Relaxed structures: amorphous Al43Zr38Hf19 oxide

A learned potential made each cell by melting and quenching, and DFT then relaxed it at 0 K.

A cell of the glass, with its volume free (Al16Hf7O66Zr14), relaxed in r2SCAN+rVV10:
103
Lattice="10.6106 0 0 0 10.6106 0 0 0 10.6106" pbc="T T T"
O 6.255 3.325 0.05
Al 5.908 1.308 0.127
O 8.986 3.446 0.317
O 1.428 6.292 0.256
Al 2.638 1.45 0.424
O 0.838 1.736 0.515
O 0.687 9.23 0.471
Al 7.891 10.065 0.499
O 4.33 1.867 0.835
O 4.248 5.881 0.801
Al 5.427 8.64 0.795
Hf 4.579 3.907 0.974
O 2.519 3.538 1.093
O 9.278 0.504 1.178
O 9.745 6.853 1.208
O 2.659 0.058 1.516
O 7.096 8.687 1.491
O 6.837 0.733 1.568
Al 8.914 4.268 1.885
O 0.126 4.476 1.887
Al 0.723 6.279 1.944
Zr 0.58 10.465 1.94
O 4.275 8.218 1.981
O 7.869 5.618 2.492
Zr 8.457 7.632 2.606
Al 1.652 3.762 2.703
O 5.088 4.411 2.783
O 9.689 9.242 2.823
Hf 8.214 1.322 2.877
O 7.857 3.25 2.92
O 2.241 5.517 2.869
Hf 4.073 6.539 2.913
O 1.894 1.989 3.023
Zr 3.369 0.557 3.329
O 0.287 6.987 3.504
Al 6.63 4.83 3.561
O 1.561 9.583 3.658
O 10.067 1.385 3.824
O 5.01 1.556 4.031
O 5.692 6.514 4.09
Al 0.003 8.636 4.291
O 1.141 3.804 4.434
O 4.295 9.744 4.49
O 7.634 0.434 4.578
Al 0.985 2.003 4.61
O 3.121 7.347 4.617
O 8.536 7.716 4.595
Zr 1.402 5.809 5.098
O 2.311 0.854 5.239
Zr 5.7 0.326 5.332
O 7.004 4.688 5.25
O 10.144 9.988 5.422
Al 9.199 0.957 5.607
O 9.995 5.412 5.642
Hf 2.543 9.219 5.586
O 3.441 5.145 5.757
O 0.867 7.943 5.816
O 8.769 2.716 5.855
Hf 8.263 6.325 5.994
Zr 4.64 6.756 6.065
O 0.387 1.95 6.343
Al 7.302 3.469 6.513
O 6.485 1.761 6.666
O 6.49 6.943 6.929
O 4.051 8.555 6.859
O 4.201 0.646 6.989
O 1.328 4.911 7.021
Zr 10.16 3.826 7.141
O 8.672 0.194 7.192
Zr 10.17 9.287 7.315
O 8.301 4.78 7.412
O 1.778 9.93 7.352
Zr 2.033 1.374 7.457
O 3.4 2.956 7.468
Al 3.007 4.688 7.516
O 8.91 7.619 7.537
Al 5.03 2.337 7.653
O 6.084 3.796 7.904
O 6.375 9.699 7.873
O 3.962 6.162 7.982
Al 7.233 0.69 8.112
O 8.712 2.636 8.475
Zr 4.411 9.919 8.632
Zr 7.037 7.831 8.672
O 0.593 8.097 8.722
O 0.753 2.782 8.765
O 0.077 0.065 8.903
O 5.54 1.322 8.971
O 10.205 5.136 9.191
O 2.703 0.63 9.403
Zr 7.667 4.202 9.37
O 2.732 4.651 9.373
Al 1.442 9.545 9.487
O 2.998 8.667 9.567
O 7.803 6.193 9.72
O 7.762 0.714 9.825
Hf 3.331 6.688 9.819
Zr 9.897 7.076 9.809
O 5.332 7.716 9.831
Zr 9.757 1.563 9.894
O 8.48 8.788 9.886
Hf 1.031 4.162 10.279
O 5.375 10.134 10.53

A cell of the glass, with its volume free (Al16Hf7O66Zr14), relaxed in r2SCAN+rVV10:
103
Lattice="10.5906 0 0 0 10.5906 0 0 0 10.5906" pbc="T T T"
O 6.487 9.34 0.038
Zr 6.782 0.847 0.097
O 1.849 1.098 0.084
Al 5.564 6.81 0.088
Al 4.317 9.39 0.102
O 4.733 5.282 0.158
O 2.529 9.404 0.214
O 0.534 5.014 0.269
O 7.433 4.5 0.484
O 4.586 0.471 0.752
O 3.575 3.024 0.774
O 7.084 6.954 0.995
O 4.453 7.845 0.959
O 10.378 2.593 1.241
Zr 5.517 3.651 1.313
O 10.215 7.322 1.289
Al 2.182 10.537 1.629
O 6.756 2.118 1.768
O 7.73 0.014 1.933
Zr 9.651 0.899 1.869
Al 7.627 5.516 1.9
O 0.47 10.042 1.888
O 2.502 4.786 2.051
Zr 7.438 8.575 2.164
Zr 0.555 5.499 2.331
O 1.814 7.245 2.259
Al 3.448 7.794 2.432
O 6.13 5.015 2.741
O 9.123 5.34 2.714
Al 0.36 8.333 2.676
O 3.04 9.476 2.809
O 2.162 1.248 2.956
O 5.807 9.274 2.982
O 4.721 2.796 3.236
Hf 2.678 3.166 3.203
O 9.205 8.773 3.193
Hf 6.155 0.826 3.299
O 7.315 6.981 3.748
O 4.423 7.104 3.723
O 9.452 1.222 3.847
O 0.788 3.681 3.798
O 0.305 6.632 4.105
Al 5.786 6.093 4.195
O 4.532 0.331 4.39
O 0.873 9.012 4.394
Hf 2.439 10.483 4.613
Hf 9.009 6.255 4.668
O 6.641 2.137 4.751
O 7.295 10.23 4.76
O 8.887 4.218 4.963
Zr 5.097 8.913 4.952
Zr 9.57 9.835 4.97
Hf 10.177 2.658 5.126
Al 5.083 3.072 5.062
O 3.325 3.573 5.204
O 5.824 4.733 5.441
O 0.572 0.572 5.574
O 3.157 8.811 5.588
O 9.403 7.954 5.839
O 5.767 7.223 5.914
Zr 1.346 7.333 6.039
O 3.001 0.953 6.302
O 0.787 5.422 6.274
Zr 7.068 0.804 6.432
Hf 7.547 3.985 6.494
O 8.6 2.304 6.554
O 8.266 5.912 6.634
O 0.938 2.748 6.658
O 3.127 6.321 6.734
O 5.452 10.04 6.767
O 8.925 10.463 6.779
O 5.8 2.562 6.88
Zr 2.254 4.282 6.941
Al 1.368 1.027 7.134
Zr 5.057 6.105 7.407
Al 9.023 7.255 7.568
Al 3.879 0.036 7.663
O 0.276 7.566 7.769
O 4.054 4.373 8.128
O 2.141 10.184 8.056
O 6.633 4.642 8.285
O 8.03 8.57 8.315
Al 5.161 3.02 8.46
O 7.078 0.334 8.623
O 0.212 1.03 8.596
O 3.96 1.621 8.671
Al 6.329 9.072 8.759
Hf 9.135 10.317 8.761
O 9.115 3.576 8.939
O 1.751 3.651 9.02
O 5.712 7.264 8.951
O 4.592 9.581 8.974
O 9.059 6.284 9.186
Al 8.032 4.836 9.459
Al 1.421 10.197 9.642
O 2.212 6.605 9.653
Zr 0.041 2.808 9.847
O 10.524 9.212 9.766
O 5.878 2.591 10.013
Zr 0.256 7.047 9.956
O 8.875 0.937 10.423
Al 3.551 1.597 10.383
Zr 2.664 4.878 10.448

A cell of the glass, with its volume free (Al16Hf7O66Zr14), relaxed in r2SCAN+rVV10:
103
Lattice="10.5401 0 0 0 10.5401 0 0 0 10.5401" pbc="T T T"
O 1.777 4.163 0.01
Zr 9.064 10.07 0.023
Zr 6.989 7.538 0.071
O 5.068 8.523 0.087
O 4.915 3.518 0.204
Al 5.107 1.783 0.342
O 10.196 1.315 0.367
O 3.578 6.184 0.528
O 3.576 0.986 0.766
O 8.34 5.9 0.822
Hf 6.847 4.227 0.866
O 2.444 8.838 0.878
O 0.447 6.578 1.016
O 8.727 3.283 1.061
O 7.564 9.289 1.14
O 6.415 2.02 1.458
Hf 2.101 5.333 1.598
O 10.174 9.388 1.716
O 6.174 7.032 1.895
Zr 4.307 7.889 1.896
O 1.43 1.746 2.032
Al 1.076 8.338 2.018
Hf 10.002 2.312 2.325
O 0.432 4.357 2.539
O 5.681 4.595 2.522
O 8.564 0.992 2.606
Zr 9.613 5.922 2.551
O 4.508 9.763 2.577
O 2.569 7.026 2.718
Zr 2.927 0.483 2.989
O 2.967 4.118 2.963
Zr 8.503 9.536 3.033
Al 6.712 1.5 3.134
O 8.102 4.757 3.287
O 1.828 9.393 3.409
O 0.288 7.337 3.537
O 8.297 7.429 3.504
O 4.835 1.994 3.691
Al 4.576 3.806 3.715
Zr 6.547 6.176 3.793
O 6.724 10.354 3.782
O 4.937 7.713 4.087
O 10.05 2.767 4.319
O 7.364 2.558 4.42
Al 5.311 9.486 4.414
Zr 1.423 3.891 4.504
O 2.075 1.727 4.616
Zr 2.207 7.726 4.665
O 9.589 9.504 4.691
Al 8.718 3.947 4.828
O 5.379 5.001 4.917
O 10.048 5.263 4.887
O 3.884 10.441 4.874
O 2.328 5.668 5.089
Hf 9.454 7.25 5.292
Al 4.045 1.619 5.396
O 3.622 3.466 5.404
O 7.707 6.15 5.707
Al 7.249 2.114 6.085
O 6.002 9.249 6.124
O 0.816 7.646 6.175
Al 1.543 1.674 6.342
Hf 3.985 5.311 6.315
Al 9.423 10.153 6.307
O 3.359 7.552 6.419
O 1.102 3.406 6.538
O 5.607 1.672 6.626
O 8.056 3.63 6.577
O 0.537 0.269 6.705
O 8.059 0.669 6.691
O 8.878 8.504 6.766
O 3.152 1.403 6.979
Al 4.943 8.155 6.984
O 5.464 6.499 7.325
O 5.025 4.051 7.748
Zr 7.048 5.146 7.732
Al 1.786 7.193 7.652
Al 4.341 2.311 7.961
O 2.745 5.628 8.037
Hf 6.447 10.501 7.99
O 4.703 9.364 8.227
Al 1.024 10.024 8.236
Al 8.836 8.166 8.441
Zr 1.061 4.295 8.458
O 2.112 8.673 8.521
O 0.451 6.429 8.579
O 8.279 6.448 8.591
O 9.938 9.671 8.695
O 0.382 2.392 8.822
O 7.272 8.928 8.925
O 3.038 3.06 8.959
O 5.16 1.182 9.187
O 1.979 0.424 9.329
O 7.343 3.697 9.323
O 7.912 0.905 9.417
O 9.882 4.513 9.528
Zr 4.126 4.92 9.604
Hf 9.032 2.634 9.671
O 6.018 5.734 9.941
Zr 3.501 9.638 9.881
Al 9.783 6.234 10.009
O 9.18 7.945 10.206
Zr 1.751 2.003 10.498

A cell of the glass, with its volume free (Al16Hf7O66Zr14), relaxed in r2SCAN+rVV10:
103
Lattice="10.5177 0 0 0 10.5177 0 0 0 10.5177" pbc="T T T"
Al 5.31 1.712 0.058
O 4.514 0.087 0.209
O 10.451 10.422 0.186
Al 1.102 8.923 0.353
Zr 0.165 5.907 0.53
Zr 8.726 0.775 0.588
O 8.495 2.894 0.632
Zr 6.593 6.035 0.743
Al 3.938 7.163 0.847
O 8.595 6.488 0.919
O 2.497 2.505 0.982
O 5.495 8.105 1.028
O 7.969 9.378 1.075
Zr 3.036 0.612 1.561
O 0.472 7.686 1.726
O 4.515 5.614 1.814
O 5.249 2.042 1.856
O 10.19 4.505 2.05
O 1.696 9.781 2.008
Hf 3.889 3.646 2.128
Hf 8.939 7.963 2.266
O 7.043 4.797 2.501
O 3.374 7.72 2.478
O 9.028 1.267 2.616
Hf 8.455 3.337 2.63
O 4.507 10.29 2.763
O 2.365 4.752 2.924
O 7.004 7.34 2.931
Zr 5.318 8.565 3.279
O 3.023 1.718 3.352
Al 3.405 6.152 3.386
O 9.669 6.665 3.664
Zr 1.756 8.742 3.747
O 9.645 9.223 3.761
Zr 5.314 1.405 3.896
Zr 0.474 4.988 3.924
O 6.693 10.049 3.946
O 4.622 3.476 4.014
Al 6.762 5.869 4.05
O 7.231 2.168 4.163
O 1.93 6.741 4.301
O 9.139 4.01 4.406
O 4.924 6.276 4.354
Hf 8.438 0.315 4.461
Al 1.932 1.782 4.702
O 3.634 8.803 4.686
O 1.365 0.11 4.882
O 0.982 3.224 4.916
O 6.541 4.581 5.282
O 7.719 6.768 5.356
Zr 9.473 7.742 5.442
Al 4.707 4.585 5.543
O 4.885 0.539 5.76
O 0.105 5.872 5.849
O 2.884 5.004 5.899
O 1.039 8.351 5.933
Zr 8.031 3.418 6.022
O 8.842 9.594 6.119
O 8.629 1.445 6.224
Al 1.865 6.602 6.172
O 2.547 1.993 6.357
O 6.181 8.334 6.44
Zr 4.409 9.004 6.555
Al 1.379 9.995 6.561
O 4.885 3.173 6.657
Al 4.159 1.616 6.937
Zr 1.589 3.672 7.022
O 3.18 7.428 7.168
O 10.072 3.658 7.319
Zr 6.947 6.712 7.303
O 8.17 5.027 7.398
O 5.275 5.605 7.4
O 2.922 10.237 7.427
Al 8.995 0.265 7.559
Al 9.954 5.563 7.604
O 9.193 7.281 7.552
O 0.266 0.033 7.757
O 1.266 5.827 7.856
O 7.071 2.852 7.988
Hf 5.356 3.929 8.532
O 3.226 4.232 8.454
O 4.469 1.519 8.684
O 4.945 9.233 8.663
O 8.22 9.728 8.831
Hf 3.018 6.305 8.86
O 1.468 2.47 8.954
O 9.372 1.546 9.099
Al 8.954 8.124 9.084
Al 3.662 10.419 9.096
Zr 8.593 3.499 9.159
Al 0.653 0.897 9.296
O 9.782 5.17 9.426
O 7.236 7.486 9.39
O 6.879 4.645 9.855
O 10.48 7.871 9.864
Al 2.577 3.436 9.963
O 4.708 6.255 9.951
O 2.13 10.451 9.986
Hf 6.393 9.358 10.079
O 6.822 0.886 10.27
O 4.546 3.369 10.417
O 2.574 7.762 10.352
O 1.98 5.084 10.493

A cell of the glass, with its volume free (Al16Hf7O66Zr14), relaxed in r2SCAN+rVV10:
103
Lattice="10.5534 0 0 0 10.5534 0 0 0 10.5534" pbc="T T T"
O 1.199 1.693 0.112
O 7.533 1.421 0.355
Hf 4.259 3.305 0.397
O 9.118 6.818 0.626
Zr 7.151 7.692 0.596
Hf 0.695 7.188 0.651
O 5.282 8.439 0.697
Hf 1.964 0.045 0.762
Zr 9.034 10.362 0.806
O 0.255 9.403 0.966
O 4.046 0.532 1.169
O 0.278 5.03 1.282
O 8.268 4.338 1.369
O 2.504 3.697 1.461
O 5.693 3.109 1.849
Zr 3.808 7.622 1.843
O 9.549 1.421 2.053
Zr 7.806 2.561 2.097
O 2.174 6.418 2.158
O 2.597 9.139 2.245
O 7.77 9.401 2.153
Al 1.57 4.813 2.542
O 7.208 6.751 2.511
Zr 9.141 5.774 2.588
O 1.619 0.849 2.796
O 10.45 7.306 2.762
O 4.66 6.261 3.175
Zr 3.586 0.058 3.279
O 4.962 9.144 3.328
Al 0.026 1.134 3.511
Al 5.387 2.826 3.545
O 6.643 1.571 3.629
O 3.836 2.089 3.723
O 0.078 4.679 3.665
Al 6.341 5.981 3.851
O 2.55 4.483 4.039
Zr 6.918 9.127 3.974
O 8.653 3.015 4.186
Al 0.727 7.43 4.308
O 9.258 0.284 4.367
O 5.842 4.311 4.39
Al 3.488 5.91 4.434
Al 2.429 2.813 4.528
O 8.228 5.637 4.648
O 2.504 7.336 4.671
O 0.75 2.181 4.849
O 8.608 8.365 4.842
O 0.786 9.068 4.928
O 6.235 7.306 5.045
O 2.959 10.495 5.259
Zr 7.855 1.572 5.427
Zr 9.776 4.436 5.481
O 0.088 6.403 5.65
Al 9.771 9.547 5.577
O 6.693 10.358 5.606
Al 2.537 8.804 5.734
O 4.214 5.548 5.999
O 3.154 2.77 6.122
Al 5.677 4.334 6.216
O 6.396 2.7 6.35
Hf 8.074 7.138 6.398
Al 3.071 1.067 6.636
O 4.169 8.521 6.592
O 9.971 0.37 6.735
Al 0.313 2.011 6.661
Al 5.31 7.117 6.744
O 0.857 3.866 6.85
O 9.131 2.68 6.861
O 6.559 5.673 6.995
O 9.629 8.459 7.123
O 4.65 0.804 7.176
O 6.706 8.307 7.283
O 1.741 8.652 7.315
Al 5.821 9.918 7.252
Zr 2.82 4.437 7.466
O 1.586 1.134 7.553
O 9.127 5.749 7.626
O 4.882 3.902 7.845
O 2.288 6.314 7.806
Hf 0.355 6.85 7.77
Al 5.542 2.151 7.928
O 6.888 0.82 8.186
O 4.751 6.702 8.433
Zr 0.412 9.963 8.37
Hf 3.323 8.143 8.695
Hf 8.343 2.058 8.917
Al 5.845 5.283 8.893
O 4.937 9.539 8.892
O 7.267 3.794 9.021
O 2.72 3.708 9.321
O 0.224 8.121 9.36
O 9.588 0.481 9.45
O 0.361 5.652 9.521
O 2.255 9.903 9.472
O 5.032 1.907 9.67
O 9.725 3.285 9.717
Zr 8.822 5.166 9.737
O 7.129 6.327 9.665
O 7.522 9.424 10.218
Zr 5.676 0.012 10.378
Zr 1.058 3.637 10.433
O 4.998 4.947 10.442
O 2.698 7.482 10.534
